Relaxed point defects in ScMg3 (P63/mmc)

Each is one defect in a periodic cell, named by the atoms that it adds and removes. Nearby atoms may have rearranged, and its site needn't be the most stable one. Unless it was free, the lattice is the bulk crystal's, which may come from another functional.

One interstitial H atom (HMg6Sc2), relaxed in r2SCAN with the lattice free:
9
Lattice="-0.0282 0.0163 5.0028 -2.7119 5.6809 0.0387 -6.2757 -0.4919 0.0388" pbc="T T T"
Mg -4.458 0.269 1.246
Mg -2.471 3.675 1.199
Mg -1.417 0.832 1.286
Sc -5.531 3.172 1.36
H -3.945 3.372 2.538
Sc -3.325 1.898 3.716
Mg -6.375 1.376 3.829
Mg -7.408 4.291 3.79
Mg -4.419 4.8 3.877
